Relaxed structures from a DFT study of the reaction O-SiMe3* + NH3 → O-H* + SiMe3(NH2) (inhibitor's displacement; following O-H* + SiMe3(NMe2) → O-SiMe3* + HNMe2; the grafted Si is bonded to one O of the surface) on hydroxylated α-Al2O3(0001), with 15.3 bridging OH per nm²

They can include metastable forms and reference structures, such as a clean host or a free molecule. Learned potentials proposed many of the starting structures, and made any amorphous part.

A slab (Al49C3H32NO84Si), relaxed in r2SCAN+rVV10 with the first 35 atoms held:
170
Lattice="12.5758 0 0 -6.2879 10.891 0 0 0 25" pbc="T T F"
Al 0.001 0 6
Al 8.085 1.556 6
Al 3.594 3.112 6
Al -0.897 4.668 6
Al 7.187 6.224 6
Al 2.696 7.78 6
Al -1.796 9.335 6
O 11.002 0.59 6.137
O 1.299 1.069 6.137
O 3.871 1.453 6.137
O 6.511 2.146 6.137
O 9.383 2.625 6.137
O -0.621 3.009 6.137
O 2.019 3.702 6.137
O 4.892 4.181 6.137
O 7.464 4.565 6.137
O -2.472 5.258 6.137
O 0.401 5.737 6.137
O 2.972 6.121 6.137
O 5.612 6.814 6.137
O -4.091 7.293 6.137
O -1.519 7.677 6.137
O 1.121 8.369 6.137
O 3.994 8.848 6.137
O 6.565 9.233 6.137
O -3.37 9.925 6.137
O -0.498 10.404 6.137
O 2.074 10.788 6.137
Al 5.39 1.038 7.002
Al 0.899 2.594 7.002
Al 8.984 4.149 7.002
Al 4.492 5.705 7.002
Al 0.001 7.261 7.002
Al -4.49 8.817 7.002
Al 3.594 10.373 7.002
Al 2.696 0.519 7.279
Al 10.78 2.075 7.28
Al 6.289 3.632 7.28
Al 1.798 5.189 7.283
Al -2.695 6.742 7.281
Al 5.39 8.298 7.282
Al 0.899 9.854 7.281
O 4.277 0.065 8.277
O 6.79 0.56 8.277
O 9.598 0.933 8.279
O -0.215 1.622 8.278
O 2.299 2.115 8.276
O 5.107 2.488 8.278
O 7.87 3.176 8.28
O 10.382 3.672 8.276
O 0.617 4.047 8.28
O 3.376 4.736 8.285
O 5.89 5.225 8.272
O 8.701 5.599 8.278
O -1.112 6.287 8.284
O 1.4 6.784 8.285
O 4.201 7.153 8.288
O 6.97 7.845 8.275
O -3.091 8.339 8.275
O -0.281 8.71 8.282
O 2.475 9.401 8.283
O 4.991 9.895 8.277
O -4.774 10.269 8.276
Al 0.003 0 9.148
Al 8.087 1.556 9.15
Al 3.596 3.11 9.148
Al -0.897 4.664 9.147
Al 7.185 6.221 9.148
Al -1.794 9.334 9.148
Al 2.692 7.784 9.165
Al 5.392 1.036 9.609
Al 0.901 2.595 9.609
Al 8.981 4.153 9.611
Al 4.484 5.706 9.617
Al -0.002 7.26 9.617
Al -4.492 8.816 9.607
Al 3.591 10.372 9.611
O -0.626 3.234 10.449
O 5.803 6.699 10.449
O 8.364 0.122 10.466
O 11.186 0.48 10.466
O 1.113 0.966 10.464
O 3.873 1.671 10.462
O 6.699 2.033 10.468
O 9.2 2.525 10.467
O 2.214 3.583 10.461
O 4.711 4.074 10.463
O 7.462 4.785 10.459
O -2.283 5.145 10.472
O 0.229 5.642 10.486
O 2.95 6.339 10.499
O 8.296 7.186 10.454
O -1.526 7.895 10.464
O 1.304 8.246 10.493
O 3.8 8.742 10.46
O 6.565 9.461 10.454
O -3.186 9.815 10.46
O -0.681 10.299 10.46
Al 2.696 0.513 11.383
Al 10.783 2.078 11.378
Al 6.294 3.631 11.384
Al 1.814 5.168 11.414
Al -2.711 6.738 11.395
Al 5.395 8.301 11.364
Al 0.904 9.854 11.385
Al 12.552 0.019 11.721
Al 8.066 1.579 11.722
Al 3.585 3.117 11.713
Al -0.909 4.691 11.709
Al 7.165 6.245 11.719
Al -1.82 9.351 11.714
Al 2.676 7.782 11.758
O 0.639 4.202 12.514
O 4.258 7.318 12.501
O -0.276 8.88 12.548
O 6.947 0.441 12.613
H 4.825 0.595 12.647
O 9.61 1.115 12.571
O -0.415 1.548 12.621
O 2.454 1.996 12.613
H 0.351 2.147 12.62
O 5.124 2.646 12.565
O 7.668 3.103 12.628
O -2.015 3.565 12.632
H 8.411 3.73 12.646
O 3.187 4.63 12.622
O 6.041 5.111 12.614
H 3.931 5.254 12.641
O 8.698 5.781 12.567
O -1.298 6.218 12.623
H -0.586 6.881 12.6
O 6.764 7.774 12.61
O -2.96 8.229 12.584
H 7.525 8.377 12.636
O 2.284 9.322 12.637
O 5.136 9.783 12.6
O -4.769 10.438 12.563
O -2.216 10.871 12.626
H 3.049 9.923 12.652
O 1.631 6.681 12.82
H 7.351 0.153 13.435
H 2.862 1.696 13.429
H -1.563 3.225 13.41
H 0.847 4.314 13.439
H 6.46 4.832 13.432
H 4.494 7.431 13.419
H 5.517 9.473 13.425
H 9.767 1.394 13.472
H 5.286 2.919 13.467
H 8.834 6.023 13.496
H -2.732 7.972 13.479
H -0.163 9.172 13.452
H -4.607 10.689 13.472
H -1.989 5.865 14.477
Si 1.664 6.669 14.467
H 1.767 4.2 15.031
H 4.101 6.292 14.984
H -0.516 7.843 14.955
H 0.08 4.788 15.125
H 3.687 8.03 15.068
H 0.872 8.959 15.064
N -2.746 5.907 15.161
C 1.13 5.053 15.284
C 3.331 7.015 15.266
C 0.528 7.941 15.261
H 9.588 4.954 15.404
H -2.398 6.352 16.001
H 3.199 6.937 16.349
H 0.565 7.798 16.346
H 1.241 5.213 16.361

A slab (Al49C3H32NO84Si), relaxed in r2SCAN+rVV10 with the first 35 atoms held:
170
Lattice="12.5758 0 0 -6.2879 10.891 0 0 0 25" pbc="T T F"
Al 0.001 0 6
Al 8.085 1.556 6
Al 3.594 3.112 6
Al -0.897 4.668 6
Al 7.187 6.224 6
Al 2.696 7.78 6
Al -1.796 9.335 6
O 11.002 0.59 6.137
O 1.299 1.069 6.137
O 3.871 1.453 6.137
O 6.511 2.146 6.137
O 9.383 2.625 6.137
O -0.621 3.009 6.137
O 2.019 3.702 6.137
O 4.892 4.181 6.137
O 7.464 4.565 6.137
O -2.472 5.258 6.137
O 0.401 5.737 6.137
O 2.972 6.121 6.137
O 5.612 6.814 6.137
O -4.091 7.293 6.137
O -1.519 7.677 6.137
O 1.121 8.369 6.137
O 3.994 8.848 6.137
O 6.565 9.233 6.137
O -3.37 9.925 6.137
O -0.498 10.404 6.137
O 2.074 10.788 6.137
Al 5.39 1.038 7.002
Al 0.899 2.594 7.002
Al 8.984 4.149 7.002
Al 4.492 5.705 7.002
Al 0.001 7.261 7.002
Al -4.49 8.817 7.002
Al 3.594 10.373 7.002
Al 2.696 0.519 7.279
Al 10.78 2.075 7.28
Al 6.289 3.631 7.281
Al 1.798 5.188 7.283
Al -2.695 6.742 7.281
Al 5.39 8.298 7.283
Al 0.899 9.855 7.28
O 4.276 0.064 8.275
O 6.791 0.56 8.275
O 9.599 0.932 8.278
O -0.215 1.622 8.279
O 2.297 2.116 8.275
O 5.107 2.489 8.276
O 7.87 3.178 8.279
O 10.382 3.672 8.275
O 0.617 4.048 8.281
O 3.374 4.737 8.285
O 5.89 5.226 8.274
O 8.7 5.601 8.279
O -1.111 6.287 8.283
O 1.401 6.783 8.286
O 4.202 7.153 8.29
O 6.97 7.845 8.279
O -3.091 8.338 8.275
O -0.279 8.71 8.28
O 2.476 9.4 8.282
O 4.992 9.894 8.277
O -4.774 10.269 8.277
Al 0.002 0.001 9.149
Al 8.087 1.556 9.15
Al 3.595 3.11 9.148
Al -0.898 4.663 9.149
Al -1.792 9.334 9.143
Al 7.184 6.219 9.151
Al 2.692 7.784 9.165
Al 5.392 1.039 9.607
Al 0.9 2.597 9.611
Al 8.979 4.151 9.611
Al 4.484 5.705 9.617
Al 0.001 7.26 9.615
Al -4.492 8.816 9.607
Al 3.591 10.373 9.611
O 8.364 0.119 10.463
O 11.187 0.478 10.466
O 1.113 0.968 10.465
O 3.868 1.67 10.452
O 6.701 2.032 10.461
O 9.202 2.521 10.463
O -0.625 3.236 10.452
O 2.212 3.584 10.468
O 4.708 4.075 10.459
O 7.463 4.786 10.465
O -2.285 5.148 10.466
O 0.226 5.644 10.49
O 2.95 6.337 10.505
O 5.803 6.697 10.456
O 8.298 7.188 10.463
O -1.523 7.899 10.457
O 1.305 8.247 10.491
O 3.801 8.742 10.461
O 6.566 9.459 10.457
O -3.187 9.815 10.46
O -0.681 10.3 10.454
Al 2.695 0.518 11.379
Al 10.783 2.077 11.381
Al 6.289 3.621 11.397
Al 1.808 5.165 11.415
Al -2.7 6.743 11.381
Al 5.396 8.3 11.366
Al 0.904 9.854 11.384
Al 12.553 0.02 11.722
Al 8.066 1.578 11.72
Al 3.596 3.114 11.712
Al -0.918 4.695 11.716
Al 7.162 6.237 11.726
Al -1.82 9.36 11.704
Al 2.675 7.784 11.756
O 0.632 4.208 12.524
O 4.257 7.318 12.508
O -0.28 8.883 12.544
O 6.943 0.44 12.603
H 4.823 0.612 12.636
O 9.61 1.105 12.567
O -0.417 1.547 12.624
O 2.464 1.999 12.624
H 0.341 2.154 12.633
O 5.128 2.648 12.552
O 7.674 3.099 12.622
O -2.031 3.562 12.613
H 8.426 3.715 12.641
O 3.192 4.637 12.63
O 6.039 5.109 12.615
H 3.934 5.268 12.613
O 8.71 5.769 12.564
O -1.318 6.219 12.629
H -0.598 6.871 12.609
O 6.77 7.767 12.621
O -2.945 8.23 12.599
H 7.529 8.375 12.641
O 2.282 9.321 12.637
O 5.143 9.779 12.603
O -4.766 10.439 12.564
O -2.213 10.879 12.619
H 3.039 9.932 12.653
O 1.625 6.691 12.824
H 7.324 0.174 13.443
H 2.907 1.676 13.414
H -1.628 3.263 13.432
H 0.816 4.356 13.449
H 6.402 4.77 13.438
H 4.478 7.473 13.423
H -2.566 7.954 13.436
H -0.167 9.186 13.443
H 5.533 9.474 13.426
H 9.765 1.38 13.47
H 5.235 2.882 13.489
H 8.875 6.016 13.473
H -4.604 10.705 13.468
Si 1.63 6.714 14.468
H 3.942 4.105 14.638
H 1.668 4.218 15.045
H 4.092 6.437 15.005
H -0.571 7.833 14.955
H 0.019 4.893 15.138
H 3.589 8.147 15.052
H 0.785 8.994 15.071
N 4.647 3.629 15.199
C 1.081 5.105 15.297
C 3.284 7.12 15.273
C 0.469 7.964 15.258
H 4.164 3.01 15.839
H 5.105 4.331 15.768
H 0.51 7.815 16.342
H 1.206 5.262 16.372
H 3.152 7.056 16.357

A slab (Al49C3H32NO84Si), relaxed in r2SCAN+rVV10 with the first 35 atoms held:
170
Lattice="12.5758 0 0 -6.2879 10.891 0 0 0 25" pbc="T T F"
Al 0.001 0 6
Al 8.085 1.556 6
Al 3.594 3.112 6
Al -0.897 4.668 6
Al 7.187 6.224 6
Al 2.696 7.78 6
Al -1.796 9.335 6
O 11.002 0.59 6.137
O 1.299 1.069 6.137
O 3.871 1.453 6.137
O 6.511 2.146 6.137
O 9.383 2.625 6.137
O -0.621 3.009 6.137
O 2.019 3.702 6.137
O 4.892 4.181 6.137
O 7.464 4.565 6.137
O -2.472 5.258 6.137
O 0.401 5.737 6.137
O 2.972 6.121 6.137
O 5.612 6.814 6.137
O -4.091 7.293 6.137
O -1.519 7.677 6.137
O 1.121 8.369 6.137
O 3.994 8.848 6.137
O 6.565 9.233 6.137
O -3.37 9.925 6.137
O -0.498 10.404 6.137
O 2.074 10.788 6.137
Al 5.39 1.038 7.002
Al 0.899 2.594 7.002
Al 8.984 4.149 7.002
Al 4.492 5.705 7.002
Al 0.001 7.261 7.002
Al -4.49 8.817 7.002
Al 3.594 10.373 7.002
Al 2.695 0.52 7.279
Al 10.78 2.074 7.28
Al 6.289 3.631 7.28
Al 1.798 5.188 7.283
Al -2.694 6.742 7.28
Al 5.389 8.299 7.282
Al 0.9 9.854 7.281
O 4.276 0.065 8.277
O 6.79 0.56 8.277
O 9.598 0.932 8.278
O -0.215 1.623 8.278
O 2.298 2.115 8.276
O 5.106 2.488 8.277
O 7.869 3.178 8.281
O 10.381 3.672 8.276
O 0.616 4.048 8.28
O 3.376 4.736 8.285
O 5.891 5.225 8.273
O 8.7 5.601 8.277
O -1.11 6.287 8.283
O 1.4 6.783 8.286
O 4.202 7.153 8.289
O 6.971 7.846 8.276
O -3.091 8.338 8.275
O -0.28 8.71 8.281
O 2.475 9.4 8.283
O 4.992 9.894 8.277
O -4.774 10.269 8.277
Al 0.001 0.002 9.15
Al 3.594 3.11 9.148
Al -0.897 4.663 9.147
Al 7.185 6.221 9.143
Al -1.793 9.334 9.144
Al 8.089 1.555 9.152
Al 2.692 7.784 9.166
Al 5.391 1.038 9.608
Al 0.898 2.597 9.614
Al 8.983 4.147 9.61
Al 4.481 5.705 9.617
Al 0.002 7.257 9.616
Al -4.493 8.82 9.606
Al 3.592 10.374 9.612
O -0.629 3.235 10.449
O 5.803 6.699 10.449
O 8.361 0.119 10.465
O 11.187 0.478 10.465
O 1.114 0.965 10.464
O 3.872 1.672 10.461
O 6.697 2.032 10.469
O 9.196 2.516 10.463
O 2.211 3.585 10.466
O 4.714 4.073 10.459
O 7.47 4.788 10.466
O -2.289 5.155 10.462
O 0.225 5.642 10.493
O 2.95 6.338 10.5
O 8.299 7.191 10.459
O -1.524 7.897 10.46
O 1.304 8.245 10.491
O 3.8 8.742 10.461
O 6.565 9.458 10.456
O -3.186 9.814 10.462
O -0.681 10.299 10.457
Al 2.694 0.516 11.386
Al 10.783 2.075 11.4
Al 6.295 3.628 11.383
Al 1.809 5.169 11.429
Al -2.702 6.742 11.378
Al 5.392 8.303 11.367
Al 0.904 9.852 11.383
Al 12.553 0.021 11.722
Al 8.067 1.574 11.725
Al 3.585 3.118 11.712
Al -0.917 4.681 11.709
Al 7.158 6.246 11.708
Al -1.818 9.359 11.705
Al 2.675 7.781 11.757
O 0.627 4.211 12.53
O 4.258 7.315 12.505
O -0.279 8.877 12.547
O 6.942 0.438 12.613
H 4.825 0.598 12.646
O 9.605 1.099 12.573
O -0.424 1.538 12.622
O 2.454 1.998 12.612
O 5.125 2.647 12.563
O 7.67 3.102 12.629
O -2.057 3.564 12.569
H 8.435 3.703 12.63
O 3.196 4.633 12.613
O 6.042 5.111 12.609
H 3.938 5.26 12.634
O 8.692 5.794 12.595
O -1.32 6.209 12.631
H -0.593 6.854 12.614
O 6.769 7.77 12.617
O -2.94 8.228 12.605
H 7.516 8.391 12.636
O 2.279 9.322 12.633
O 5.138 9.779 12.599
H 3.037 9.932 12.648
O -4.767 10.434 12.565
O -2.215 10.873 12.623
H 0.319 2.161 12.653
O 1.633 6.683 12.821
H 7.346 0.151 13.435
H 2.852 1.706 13.436
H 6.463 4.816 13.42
H 4.475 7.456 13.423
H -2.547 7.977 13.444
H 5.51 9.482 13.432
H 9.8 1.352 13.475
H 5.283 2.912 13.469
H -1.831 3.426 13.497
H 0.803 4.298 13.466
H 8.767 6.212 13.454
H -0.156 9.163 13.451
H -4.61 10.696 13.471
H -1.884 5.349 14.483
Si 1.663 6.677 14.471
H 2.177 4.256 14.894
H -0.687 7.521 14.852
H 3.476 8.359 14.908
H 9.433 4.537 15.142
H 4.096 6.694 15.134
H 0.453 4.564 15.246
N -2.137 4.657 15.188
H 0.517 8.791 15.195
C 1.463 4.987 15.281
C 3.233 7.353 15.259
C 0.306 7.719 15.259
H -1.914 5.031 16.102
H 1.687 5.132 16.342
H 3.049 7.423 16.335
H 0.279 7.476 16.325

A slab (Al49C3H32NO84Si), relaxed in r2SCAN+rVV10 with the first 35 atoms held:
170
Lattice="12.5758 0 0 -6.2879 10.891 0 0 0 25" pbc="T T F"
Al 0.001 0 6
Al 8.085 1.556 6
Al 3.594 3.112 6
Al -0.897 4.668 6
Al 7.187 6.224 6
Al 2.696 7.78 6
Al -1.796 9.335 6
O 11.002 0.59 6.137
O 1.299 1.069 6.137
O 3.871 1.453 6.137
O 6.511 2.146 6.137
O 9.383 2.625 6.137
O -0.621 3.009 6.137
O 2.019 3.702 6.137
O 4.892 4.181 6.137
O 7.464 4.565 6.137
O -2.472 5.258 6.137
O 0.401 5.737 6.137
O 2.972 6.121 6.137
O 5.612 6.814 6.137
O -4.091 7.293 6.137
O -1.519 7.677 6.137
O 1.121 8.369 6.137
O 3.994 8.848 6.137
O 6.565 9.233 6.137
O -3.37 9.925 6.137
O -0.498 10.404 6.137
O 2.074 10.788 6.137
Al 5.39 1.038 7.002
Al 0.899 2.594 7.002
Al 8.984 4.149 7.002
Al 4.492 5.705 7.002
Al 0.001 7.261 7.002
Al -4.49 8.817 7.002
Al 3.594 10.373 7.002
Al 2.696 0.519 7.279
Al 10.78 2.075 7.28
Al 6.289 3.632 7.28
Al 1.798 5.189 7.283
Al -2.695 6.742 7.281
Al 5.39 8.298 7.282
Al 0.899 9.854 7.281
O 4.277 0.065 8.277
O 6.79 0.56 8.278
O 9.598 0.934 8.279
O -0.215 1.622 8.279
O 2.299 2.115 8.276
O 5.107 2.488 8.278
O 7.87 3.177 8.28
O 10.382 3.672 8.276
O 0.617 4.047 8.28
O 3.376 4.736 8.285
O 5.889 5.225 8.272
O 8.701 5.6 8.278
O -1.112 6.287 8.283
O 1.4 6.784 8.285
O 4.201 7.153 8.288
O 6.97 7.846 8.276
O -3.091 8.339 8.275
O -0.281 8.71 8.282
O 2.475 9.401 8.283
O 4.991 9.895 8.277
O -4.774 10.269 8.276
Al 0.003 0 9.148
Al 3.596 3.11 9.148
Al -0.896 4.664 9.146
Al 7.184 6.221 9.148
Al -1.794 9.334 9.148
Al 8.087 1.556 9.151
Al 2.692 7.783 9.166
Al 5.391 1.037 9.609
Al 0.901 2.595 9.61
Al 8.981 4.153 9.61
Al 4.484 5.706 9.617
Al -0.002 7.26 9.617
Al -4.492 8.816 9.607
Al 3.591 10.372 9.611
O 5.803 6.698 10.45
O 8.364 0.122 10.466
O 11.186 0.48 10.466
O 1.113 0.966 10.465
O 3.873 1.671 10.462
O 6.699 2.032 10.469
O 9.2 2.525 10.467
O -0.625 3.234 10.45
O 2.214 3.583 10.462
O 4.711 4.074 10.462
O 7.461 4.785 10.458
O -2.283 5.145 10.471
O 0.23 5.642 10.485
O 2.95 6.339 10.499
O 8.297 7.186 10.454
O -1.526 7.895 10.464
O 1.304 8.246 10.492
O 3.799 8.742 10.46
O 6.564 9.46 10.454
O -3.186 9.815 10.46
O -0.682 10.299 10.46
Al 2.696 0.513 11.384
Al 10.783 2.078 11.378
Al 6.294 3.631 11.385
Al 1.814 5.168 11.414
Al -2.711 6.737 11.394
Al 5.394 8.3 11.364
Al 0.904 9.854 11.385
Al 12.551 0.018 11.721
Al 8.067 1.579 11.723
Al 3.585 3.117 11.713
Al -0.908 4.691 11.708
Al 7.166 6.245 11.72
Al -1.821 9.35 11.713
Al 2.675 7.783 11.758
O 0.638 4.205 12.517
O 4.258 7.317 12.502
O -0.276 8.881 12.547
O 6.948 0.441 12.616
H 4.824 0.595 12.648
O 9.611 1.115 12.571
O -0.414 1.549 12.621
O 2.454 1.997 12.614
H 0.352 2.147 12.621
O 5.124 2.647 12.565
O 7.668 3.103 12.629
O -2.013 3.565 12.634
H 8.41 3.733 12.643
O 3.188 4.632 12.62
O 6.041 5.112 12.612
H 3.933 5.257 12.639
O 8.7 5.78 12.564
O -1.298 6.218 12.622
H -0.586 6.88 12.599
O 6.763 7.774 12.61
O -2.958 8.228 12.585
H 7.523 8.38 12.634
O 2.283 9.322 12.638
O 5.136 9.782 12.601
O -4.769 10.438 12.564
O -2.217 10.871 12.626
H 3.047 9.924 12.654
O 1.629 6.684 12.82
H 7.358 0.148 13.434
H 2.86 1.698 13.431
H -1.556 3.224 13.408
H 0.843 4.324 13.442
H 6.455 4.836 13.434
H 4.49 7.436 13.419
H 5.52 9.471 13.424
H 9.765 1.398 13.471
H 5.286 2.919 13.467
H 8.842 5.995 13.499
H -2.721 7.966 13.477
H -0.165 9.173 13.451
H -4.607 10.688 13.472
H -1.979 5.791 14.466
Si 1.651 6.681 14.467
H -0.592 7.759 14.903
H 1.874 4.212 14.986
H 4.092 6.434 15.048
H 3.604 8.155 15.004
H 0.745 8.919 15.118
H 0.173 4.733 15.173
N -2.737 5.795 15.151
H 9.602 4.829 15.346
C 1.219 5.035 15.286
C 3.289 7.142 15.267
C 0.433 7.88 15.256
H -2.396 6.206 16.011
H 0.432 7.695 16.335
H 1.373 5.186 16.358
H 3.141 7.129 16.351

A slab (Al49H21O84), relaxed in r2SCAN+rVV10 with the first 35 atoms held:
154
Lattice="12.5758 0 0 -6.2879 10.891 0 0 0 25" pbc="T T F"
Al 0.001 0 6
Al 8.085 1.556 6
Al 3.594 3.112 6
Al -0.897 4.668 6
Al 7.187 6.224 6
Al 2.696 7.78 6
Al -1.796 9.335 6
O 11.002 0.59 6.137
O 1.299 1.069 6.137
O 3.871 1.453 6.137
O 6.511 2.146 6.137
O 9.383 2.625 6.137
O -0.621 3.009 6.137
O 2.019 3.702 6.137
O 4.892 4.181 6.137
O 7.464 4.565 6.137
O -2.472 5.258 6.137
O 0.401 5.737 6.137
O 2.972 6.121 6.137
O 5.612 6.814 6.137
O -4.091 7.293 6.137
O -1.519 7.677 6.137
O 1.121 8.369 6.137
O 3.994 8.848 6.137
O 6.565 9.233 6.137
O -3.37 9.925 6.137
O -0.498 10.404 6.137
O 2.074 10.788 6.137
Al 5.39 1.038 7.002
Al 0.899 2.594 7.002
Al 8.984 4.149 7.002
Al 4.492 5.705 7.002
Al 0.001 7.261 7.002
Al -4.49 8.817 7.002
Al 3.594 10.373 7.002
Al 2.696 0.518 7.281
Al 10.781 2.074 7.281
Al 6.287 3.632 7.281
Al 1.798 5.186 7.281
Al -2.694 6.742 7.281
Al 5.39 8.3 7.282
Al 0.898 9.855 7.281
O 4.277 0.064 8.28
O 6.788 0.562 8.279
O 9.596 0.935 8.278
O -0.212 1.618 8.281
O 2.3 2.114 8.277
O 5.104 2.491 8.28
O 7.866 3.18 8.283
O 10.382 3.669 8.275
O 0.617 4.043 8.279
O 3.375 4.736 8.281
O 5.888 5.229 8.279
O 8.699 5.599 8.28
O -1.111 6.284 8.28
O 1.401 6.782 8.282
O 4.204 7.157 8.281
O 6.971 7.845 8.279
O -3.088 8.335 8.276
O -0.282 8.71 8.28
O 2.475 9.405 8.281
O 4.992 9.896 8.275
O -4.77 10.266 8.277
Al -0.896 4.661 9.145
Al 8.084 1.559 9.152
Al 3.593 3.114 9.153
Al 7.185 6.226 9.15
Al 2.694 7.786 9.156
Al -1.793 9.333 9.152
Al -6.284 10.885 9.154
Al 5.39 1.038 9.61
Al 0.902 2.581 9.611
Al 8.976 4.152 9.609
Al 4.487 5.715 9.611
Al 0.007 7.255 9.61
Al -4.488 8.815 9.61
Al 3.59 10.381 9.612
O 8.354 0.141 10.464
O 11.191 0.48 10.462
O 1.126 0.957 10.471
O 3.873 1.661 10.467
O 6.686 2.05 10.471
O 9.198 2.524 10.461
O -0.622 3.221 10.459
O 2.206 3.575 10.467
O 4.691 4.084 10.468
O 7.454 4.804 10.465
O -2.286 5.133 10.466
O 0.217 5.624 10.473
O 2.968 6.341 10.479
O 5.793 6.716 10.47
O 8.311 7.184 10.46
O -1.511 7.874 10.468
O 1.306 8.255 10.474
O 3.807 8.748 10.453
O 6.571 9.462 10.454
O -3.173 9.79 10.466
O -0.684 10.295 10.465
Al 2.716 0.486 11.391
Al 10.781 2.056 11.388
Al 6.274 3.666 11.382
Al 1.805 5.174 11.378
Al -2.686 6.717 11.389
Al 5.394 8.332 11.395
Al 0.906 9.878 11.379
Al -0.002 0.023 11.732
Al 8.068 1.616 11.723
Al 3.576 3.086 11.729
Al -0.922 4.643 11.712
Al 7.181 6.273 11.718
Al 2.711 7.81 11.728
Al -1.791 9.295 11.726
O 6.874 0.532 12.603
O 9.589 1.106 12.566
O -0.414 1.542 12.627
O 2.469 1.957 12.619
H 0.334 2.162 12.645
O 5.127 2.805 12.628
O 7.656 3.151 12.6
O 10.527 3.532 12.602
H 8.402 3.772 12.635
O 0.633 4.21 12.556
O 3.136 4.617 12.63
O 5.969 5.206 12.598
O 8.701 5.753 12.567
O -1.325 6.146 12.645
O 1.525 6.713 12.631
O 4.233 7.455 12.633
O 6.785 7.792 12.604
O -2.913 8.177 12.613
H 7.519 8.427 12.639
O -0.24 9.008 12.624
O 2.278 9.356 12.585
O 5.128 9.814 12.573
H 3.042 9.955 12.635
O -4.751 10.411 12.561
O -2.218 10.812 12.631
H 4.916 0.385 12.677
H 3.98 5.08 12.683
H -0.497 6.64 12.656
H 5.552 1.985 12.897
H 4.666 6.627 12.863
H 0.205 8.208 12.917
H 7.155 0.144 13.437
H -1.68 3.258 13.444
H 6.239 4.819 13.437
H 5.342 9.454 13.435
H 9.761 1.328 13.48
H 2.858 1.705 13.459
H 0.821 4.396 13.475
H 8.854 6.017 13.474
H 1.915 6.448 13.47
H -2.534 7.932 13.46
H -4.583 10.639 13.475
